Relaxed crystal structures

WTe3O12 (P-1), relaxed in r2SCANh:
{"group": "P-1", "cell": {"a": 4.981, "b": 5.212, "c": 7.209, "alpha": 86.41, "beta": 89.96, "gamma": 89.99}, "sites": [["W", "1a", 0, 0, 0], ["Te", "1b", 0, 0, 0.5], ["Te", "1e", 0.5, 0.5, 0], ["Te", "1h", 0.5, 0.5, 0.5], ["O", "2i", 0.1128, 1.0013, 0.7495], ["O", "2i", 0.1875, 0.3124, 0.4355], ["O", "2i", 0.1938, 0.693, 0.0565], ["O", "2i", 0.3072, 0.1926, 0.0547], ["O", "2i", 0.313, 0.8121, 0.4359], ["O", "2i", 0.3731, 0.5008, 0.7496]]}

W4Te11SeO48 (P-1), relaxed in r2SCANh:
{"group": "P-1", "cell": {"a": 9.913, "b": 10.378, "c": 10.383, "alpha": 57.04, "beta": 61.45, "gamma": 89.99}, "sites": [["W", "1a", 0, 0, 0], ["W", "1d", 0.5, 0, 0], ["W", "1c", 0, 0.5, 0], ["W", "1e", 0.5, 0.5, 0], ["Te", "2i", 0.2533, 0.2527, 0.4999], ["Te", "2i", 0.2525, 0.7466, 0.5006], ["Te", "2i", 0.2533, 0.2532, -0.006], ["Te", "2i", 0.75, 0.2501, 0.0001], ["Te", "1b", 0, 0, 0.5], ["Te", "1f", 0.5, 0, 0.5], ["Te", "1g", 0, 0.5, 0.5], ["Se", "1h", 0.5, 0.5, 0.5], ["O", "2i", 0.1838, 0.1246, 0.7501], ["O", "2i", 0.6819, 0.1283, 0.7484], ["O", "2i", 0.1843, 0.6269, 0.7499], ["O", "2i", 0.6819, 0.6218, 0.7491], ["O", "2i", 0.3827, 0.4445, 0.4353], ["O", "2i", 0.8774, 0.4414, 0.432], ["O", "2i", 0.3805, 0.9378, 0.4313], ["O", "2i", 0.8732, 0.9358, 0.4381], ["O", "2i", 0.0687, 0.318, 0.052], ["O", "2i", 0.5655, 0.3152, 0.0594], ["O", "2i", 0.0663, 0.8159, 0.0591], ["O", "2i", 0.5655, 0.8158, 0.058], ["O", "2i", 0.1289, 0.0694, 0.0526], ["O", "2i", 0.6272, 0.0667, 0.0561], ["O", "2i", 0.1267, 0.5658, 0.0574], ["O", "2i", 0.6274, 0.5657, 0.0564], ["O", "2i", 0.4415, 0.1906, 0.4321], ["O", "2i", 0.9359, 0.1883, 0.4365], ["O", "2i", 0.4447, 0.6814, 0.4363], ["O", "2i", 0.9377, 0.6881, 0.4344], ["O", "2i", 0.3183, 0.3821, 0.7368], ["O", "2i", 0.8099, 0.3749, 0.7496], ["O", "2i", 0.3093, 0.8753, 0.7496], ["O", "2i", 0.8119, 0.8732, 0.7524]]}

W4PoTe11O48 (P-1), relaxed in r2SCANh:
{"group": "P-1", "cell": {"a": 9.994, "b": 10.465, "c": 10.467, "alpha": 57.05, "beta": 61.42, "gamma": 89.98}, "sites": [["W", "1a", 0, 0, 0], ["W", "1d", 0.5, 0, 0], ["W", "1c", 0, 0.5, 0], ["W", "1e", 0.5, 0.5, 0], ["Te", "2i", 0.2475, 0.248, 0.5], ["Te", "2i", 0.248, 0.7525, 0.4996], ["Te", "2i", 0.2476, 0.2476, 0.0045], ["Te", "2i", 0.75, 0.25, 0], ["Te", "1b", 0, 0, 0.5], ["Te", "1f", 0.5, 0, 0.5], ["Te", "1g", 0, 0.5, 0.5], ["Po", "1h", 0.5, 0.5, 0.5], ["O", "2i", 0.1808, 0.1279, 0.7486], ["O", "2i", 0.6821, 0.1236, 0.7506], ["O", "2i", 0.18, 0.6253, 0.7491], ["O", "2i", 0.6822, 0.6295, 0.7499], ["O", "2i", 0.3716, 0.44, 0.4275], ["O", "2i", 0.874, 0.4365, 0.4385], ["O", "2i", 0.3721, 0.9395, 0.4387], ["O", "2i", 0.8783, 0.9407, 0.4332], ["O", "2i", 0.0679, 0.318, 0.061], ["O", "2i", 0.5709, 0.3205, 0.0544], ["O", "2i", 0.0706, 0.8203, 0.0541], ["O", "2i", 0.5705, 0.8193, 0.0569], ["O", "2i", 0.1237, 0.0677, 0.0574], ["O", "2i", 0.6252, 0.0709, 0.0537], ["O", "2i", 0.1258, 0.5713, 0.0528], ["O", "2i", 0.6253, 0.5711, 0.0538], ["O", "2i", 0.4366, 0.1865, 0.4382], ["O", "2i", 0.9408, 0.1883, 0.4351], ["O", "2i", 0.4402, 0.7007, 0.4297], ["O", "2i", 0.9402, 0.6887, 0.4366], ["O", "2i", 0.2994, 0.3712, 0.7604], ["O", "2i", 0.8134, 0.3764, 0.7496], ["O", "2i", 0.3136, 0.876, 0.7496], ["O", "2i", 0.8114, 0.8774, 0.7475]]}

UW4Te11O48 (P-1), relaxed in r2SCANh:
{"group": "P-1", "cell": {"a": 10.049, "b": 10.509, "c": 10.508, "alpha": 57.12, "beta": 61.38, "gamma": 89.98}, "sites": [["W", "1a", 0, 0, 0], ["W", "1d", 0.5, 0, 0], ["W", "1c", 0, 0.5, 0], ["W", "1e", 0.5, 0.5, 0], ["Te", "2i", 0.2449, 0.2456, 0.5001], ["Te", "2i", 0.2457, 0.755, 0.4995], ["Te", "2i", 0.2452, 0.2451, 0.0095], ["Te", "2i", 0.7501, 0.2499, -0.0001], ["Te", "1b", 0, 0, 0.5], ["Te", "1f", 0.5, 0, 0.5], ["Te", "1g", 0, 0.5, 0.5], ["U", "1h", 0.5, 0.5, 0.5], ["O", "2i", 0.1781, 0.1278, 0.7486], ["O", "2i", 0.6811, 0.1225, 0.7511], ["O", "2i", 0.1774, 0.6244, 0.7491], ["O", "2i", 0.6811, 0.6325, 0.7504], ["O", "2i", 0.3682, 0.4301, 0.435], ["O", "2i", 0.8736, 0.4341, 0.4412], ["O", "2i", 0.3688, 0.9393, 0.4425], ["O", "2i", 0.8806, 0.9427, 0.4314], ["O", "2i", 0.069, 0.3194, 0.0633], ["O", "2i", 0.5743, 0.3237, 0.0514], ["O", "2i", 0.0728, 0.8225, 0.0523], ["O", "2i", 0.5736, 0.8223, 0.0543], ["O", "2i", 0.1222, 0.0686, 0.0576], ["O", "2i", 0.6245, 0.0731, 0.0522], ["O", "2i", 0.1251, 0.5746, 0.0502], ["O", "2i", 0.6239, 0.574, 0.0523], ["O", "2i", 0.4338, 0.1839, 0.4415], ["O", "2i", 0.9427, 0.1879, 0.4349], ["O", "2i", 0.4304, 0.6962, 0.4374], ["O", "2i", 0.9404, 0.6884, 0.4379], ["O", "2i", 0.304, 0.3686, 0.7658], ["O", "2i", 0.8151, 0.3771, 0.7495], ["O", "2i", 0.316, 0.8763, 0.7496], ["O", "2i", 0.8116, 0.8794, 0.7451]]}

UO3 (Pm-3m), relaxed in r2SCANh:
{"group": "Pm-3m", "cell": {"a": 4.122}, "sites": [["U", "1a", 0, 0, 0], ["O", "3d", 0.5, 0, 0]]}

W3PoTe12O48 (P-1), relaxed in r2SCANh:
{"group": "P-1", "cell": {"a": 9.944, "b": 10.449, "c": 10.449, "alpha": 56.84, "beta": 61.59, "gamma": 90}, "sites": [["Po", "1a", 0, 0, 0], ["W", "1d", 0.5, 0, 0], ["W", "1c", 0, 0.5, 0], ["W", "1e", 0.5, 0.5, 0], ["Te", "2i", 0.2514, 0.2512, 0.4976], ["Te", "2i", 0.2499, 0.7501, 0.5001], ["Te", "2i", 0.2512, 0.251, 0.0001], ["Te", "2i", 0.7489, 0.2512, -0.0001], ["Te", "1b", 0, 0, 0.5], ["Te", "1f", 0.5, 0, 0.5], ["Te", "1g", 0, 0.5, 0.5], ["Te", "1h", 0.5, 0.5, 0.5], ["O", "2i", 0.2029, 0.1288, 0.74], ["O", "2i", 0.6812, 0.1253, 0.7497], ["O", "2i", 0.1816, 0.6258, 0.7495], ["O", "2i", 0.683, 0.625, 0.7506], ["O", "2i", 0.3781, 0.4413, 0.4315], ["O", "2i", 0.8764, 0.4383, 0.4352], ["O", "2i", 0.3764, 0.9386, 0.4349], ["O", "2i", 0.8752, 0.9386, 0.4357], ["O", "2i", 0.0685, 0.318, 0.0566], ["O", "2i", 0.5661, 0.3167, 0.0578], ["O", "2i", 0.0571, 0.7973, 0.0703], ["O", "2i", 0.5661, 0.8167, 0.057], ["O", "2i", 0.1293, 0.057, 0.073], ["O", "2i", 0.6289, 0.0684, 0.0538], ["O", "2i", 0.1287, 0.5667, 0.0541], ["O", "2i", 0.6256, 0.5663, 0.057], ["O", "2i", 0.4409, 0.1901, 0.4308], ["O", "2i", 0.9387, 0.1882, 0.4365], ["O", "2i", 0.4384, 0.6879, 0.4368], ["O", "2i", 0.9386, 0.6896, 0.4335], ["O", "2i", 0.3105, 0.3733, 0.7508], ["O", "2i", 0.8102, 0.3776, 0.7486], ["O", "2i", 0.3115, 0.875, 0.7498], ["O", "2i", 0.81, 0.8728, 0.7493]]}

OsW4Te11O48 (P-1), relaxed in r2SCANh:
{"group": "P-1", "cell": {"a": 9.966, "b": 10.424, "c": 10.436, "alpha": 57.09, "beta": 61.36, "gamma": 89.98}, "sites": [["W", "2i", 0.2521, 0.2505, -0.001], ["W", "2i", 0.75, 0.25, 0.0001], ["Te", "1a", 0, 0, 0], ["Te", "1d", 0.5, 0, 0], ["Te", "1c", 0, 0.5, 0], ["Te", "1e", 0.5, 0.5, 0], ["Te", "2i", 0.2497, 0.2499, 0.4992], ["Te", "2i", 0.2499, 0.7508, 0.4996], ["Te", "1b", 0, 0, 0.5], ["Te", "1f", 0.5, 0, 0.5], ["Te", "1g", 0, 0.5, 0.5], ["Os", "1h", 0.5, 0.5, 0.5], ["O", "2i", 0.4272, 0.3745, 0.7526], ["O", "2i", 0.9315, 0.3763, 0.7493], ["O", "2i", 0.4321, 0.876, 0.749], ["O", "2i", 0.9333, 0.8772, 0.7476], ["O", "2i", 0.1261, 0.1897, 0.4347], ["O", "2i", 0.6247, 0.1891, 0.4363], ["O", "2i", 0.1264, 0.6881, 0.4355], ["O", "2i", 0.6246, 0.6837, 0.4394], ["O", "2i", 0.3178, 0.0664, 0.0591], ["O", "2i", 0.8187, 0.0687, 0.0562], ["O", "2i", 0.3187, 0.5682, 0.0567], ["O", "2i", 0.8188, 0.5684, 0.0566], ["O", "2i", 0.3751, 0.3176, 0.0582], ["O", "2i", 0.8759, 0.3191, 0.0547], ["O", "2i", 0.3768, 0.819, 0.0539], ["O", "2i", 0.876, 0.8201, 0.0542], ["O", "2i", 0.1891, 0.4387, 0.4372], ["O", "2i", 0.6843, 0.4366, 0.4348], ["O", "2i", 0.1897, 0.9388, 0.4349], ["O", "2i", 0.6887, 0.9383, 0.4357], ["O", "2i", 0.0631, 0.1271, 0.7489], ["O", "2i", 0.5612, 0.1274, 0.7495], ["O", "2i", 0.0622, 0.6257, 0.7493], ["O", "2i", 0.5607, 0.6239, 0.7498]]}

W3PoTe12O48 (P-1), relaxed in r2SCANh:
{"group": "P-1", "cell": {"a": 9.959, "b": 8.627, "c": 10.448, "alpha": 105.98, "beta": 61.54, "gamma": 90}, "sites": [["Po", "1a", 0, 0, 0], ["W", "1d", 0.5, 0, 0], ["W", "2i", 0.2501, 0.5023, 0.5007], ["Te", "2i", 0.874, 0.7486, 0.2516], ["Te", "2i", 0.3752, 0.7502, 0.2496], ["Te", "2i", 0.1266, 0.2514, 0.2511], ["Te", "2i", 0.6224, 0.2508, 0.251], ["Te", "1b", 0, 0, 0.5], ["Te", "1f", 0.5, 0, 0.5], ["Te", "2i", 0.2499, 0.5001, -0.0003], ["O", "2i", 0.1374, 0.1291, 0.8689], ["O", "2i", 0.6186, 0.125, 0.875], ["O", "2i", 0.8694, 0.624, 0.3752], ["O", "2i", 0.3687, 0.6267, 0.3754], ["O", "2i", 0.9065, 0.9379, 0.3742], ["O", "2i", 0.4075, 0.9381, 0.3734], ["O", "2i", 0.6577, 0.4379, 0.8736], ["O", "2i", 0.1578, 0.4404, 0.8727], ["O", "2i", 0.1593, 0.798, 0.8675], ["O", "2i", 0.6574, 0.817, 0.8738], ["O", "2i", 0.91, 0.3182, 0.3749], ["O", "2i", 0.4077, 0.3176, 0.374], ["O", "2i", 0.1008, 0.0583, 0.13], ["O", "2i", 0.5944, 0.068, 0.1222], ["O", "2i", 0.8421, 0.5668, 0.6234], ["O", "2i", 0.3452, 0.5674, 0.6208], ["O", "2i", 0.844, 0.1875, 0.6245], ["O", "2i", 0.3457, 0.1894, 0.621], ["O", "2i", 0.5943, 0.6878, 0.1236], ["O", "2i", 0.0934, 0.6883, 0.124], ["O", "2i", 0.8741, 0.8728, 0.622], ["O", "2i", 0.3747, 0.8748, 0.6247], ["O", "2i", 0.622, 0.3766, 0.1256], ["O", "2i", 0.1244, 0.3741, 0.1245]]}

W3MoTe12O48 (P-1), relaxed in r2SCANh:
{"group": "P-1", "cell": {"a": 9.962, "b": 10.425, "c": 10.427, "alpha": 57.09, "beta": 61.42, "gamma": 89.99}, "sites": [["Mo", "1a", 0, 0, 0], ["W", "1d", 0.5, 0, 0], ["W", "1c", 0, 0.5, 0], ["W", "1e", 0.5, 0.5, 0], ["Te", "2i", 0.2498, 0.2498, 0.5003], ["Te", "2i", 0.25, 0.75, 0.5], ["Te", "2i", 0.2498, 0.2499, 0], ["Te", "2i", 0.7502, 0.2498, 0], ["Te", "1b", 0, 0, 0.5], ["Te", "1f", 0.5, 0, 0.5], ["Te", "1g", 0, 0.5, 0.5], ["Te", "1h", 0.5, 0.5, 0.5], ["O", "2i", 0.1813, 0.1257, 0.7501], ["O", "2i", 0.6817, 0.1259, 0.7494], ["O", "2i", 0.1817, 0.626, 0.7495], ["O", "2i", 0.6816, 0.6261, 0.7493], ["O", "2i", 0.376, 0.4384, 0.4356], ["O", "2i", 0.876, 0.4384, 0.4355], ["O", "2i", 0.376, 0.9385, 0.4355], ["O", "2i", 0.8761, 0.9386, 0.4353], ["O", "2i", 0.0685, 0.3182, 0.0566], ["O", "2i", 0.569, 0.3184, 0.0564], ["O", "2i", 0.0684, 0.8186, 0.0566], ["O", "2i", 0.5688, 0.8183, 0.0566], ["O", "2i", 0.1258, 0.0687, 0.0546], ["O", "2i", 0.6262, 0.069, 0.0547], ["O", "2i", 0.1261, 0.569, 0.0548], ["O", "2i", 0.6263, 0.5693, 0.0545], ["O", "2i", 0.4386, 0.1881, 0.436], ["O", "2i", 0.9386, 0.1882, 0.4358], ["O", "2i", 0.4385, 0.6881, 0.436], ["O", "2i", 0.9387, 0.6882, 0.4357], ["O", "2i", 0.3117, 0.3756, 0.7496], ["O", "2i", 0.8118, 0.3756, 0.7496], ["O", "2i", 0.3117, 0.8758, 0.7495], ["O", "2i", 0.8118, 0.8758, 0.7496]]}

W3PoTe12O48 (P1), relaxed in r2SCANh:
{"group": "P1", "cell": {"a": 9.961, "b": 8.626, "c": 10.449, "alpha": 105.96, "beta": 61.52, "gamma": 90}, "sites": [["Te", "1a", 0.001, 0.002, 0.998], ["W", "1a", 0.4998, -0.0016, 0.0013], ["W", "1a", 0.2503, 0.4974, 0.4994], ["W", "1a", 0.7491, 0.4989, 0.5034], ["Po", "1a", 0.8763, 0.7507, 0.2494], ["Te", "1a", 0.1242, 0.2507, 0.7524], ["Te", "1a", 0.3753, 0.7485, 0.251], ["Te", "1a", 0.6263, 0.2459, 0.7496], ["Te", "1a", 0.1234, 0.2478, 0.25], ["Te", "1a", 0.8764, 0.75, 0.7517], ["Te", "1a", 0.6275, 0.2479, 0.2495], ["Te", "1a", 0.3727, 0.7499, 0.7516], ["Te", "1a", 0.0025, 0.0013, 0.5027], ["Te", "1a", 0.4961, 0.0009, 0.5028], ["Te", "1a", 0.2547, 0.4967, 0.9984], ["Te", "1a", 0.7485, 0.4965, 0.9988], ["O", "1a", 0.1284, 0.1265, 0.876], ["O", "1a", 0.8685, 0.8802, 0.1191], ["O", "1a", 0.6186, 0.1239, 0.8764], ["O", "1a", 0.3827, 0.8713, 0.1243], ["O", "1a", 0.8748, 0.6214, 0.3821], ["O", "1a", 0.1316, 0.3727, 0.6253], ["O", "1a", 0.3684, 0.6255, 0.3768], ["O", "1a", 0.6316, 0.3702, 0.6255], ["O", "1a", 0.9041, 0.9512, 0.3822], ["O", "1a", 0.0978, 0.0605, 0.6258], ["O", "1a", 0.4042, 0.9391, 0.3753], ["O", "1a", 0.5928, 0.059, 0.6265], ["O", "1a", 0.6549, 0.4366, 0.8746], ["O", "1a", 0.3466, 0.5585, 0.1257], ["O", "1a", 0.1572, 0.4378, 0.8754], ["O", "1a", 0.8456, 0.5481, 0.1204], ["O", "1a", 0.1541, 0.8113, 0.8757], ["O", "1a", 0.8463, 0.1909, 0.1246], ["O", "1a", 0.6608, 0.8184, 0.876], ["O", "1a", 0.3393, 0.1789, 0.1254], ["O", "1a", 0.909, 0.3149, 0.3776], ["O", "1a", 0.0905, 0.6796, 0.6247], ["O", "1a", 0.4116, 0.3182, 0.3756], ["O", "1a", 0.5888, 0.679, 0.6251], ["O", "1a", 0.0938, 0.0593, 0.1241], ["O", "1a", 0.9081, 0.941, 0.8726], ["O", "1a", 0.5922, 0.0677, 0.1246], ["O", "1a", 0.4082, 0.9288, 0.8772], ["O", "1a", 0.8387, 0.5684, 0.6289], ["O", "1a", 0.1594, 0.4282, 0.3758], ["O", "1a", 0.34, 0.5691, 0.6253], ["O", "1a", 0.6605, 0.4292, 0.376], ["O", "1a", 0.8459, 0.1888, 0.6288], ["O", "1a", 0.1555, 0.8111, 0.3756], ["O", "1a", 0.344, 0.1901, 0.6264], ["O", "1a", 0.6443, 0.8086, 0.3823], ["O", "1a", 0.5951, 0.6861, 0.1255], ["O", "1a", 0.4066, 0.3079, 0.876], ["O", "1a", 0.1075, 0.69, 0.118], ["O", "1a", 0.9054, 0.3081, 0.8734], ["O", "1a", 0.8759, 0.8751, 0.626], ["O", "1a", 0.1284, 0.1242, 0.3751], ["O", "1a", 0.3697, 0.8774, 0.6291], ["O", "1a", 0.6256, 0.1227, 0.3759], ["O", "1a", 0.623, 0.3722, 0.1248], ["O", "1a", 0.3796, 0.6202, 0.8713], ["O", "1a", 0.1241, 0.3758, 0.1262], ["O", "1a", 0.8759, 0.6234, 0.8761]]}
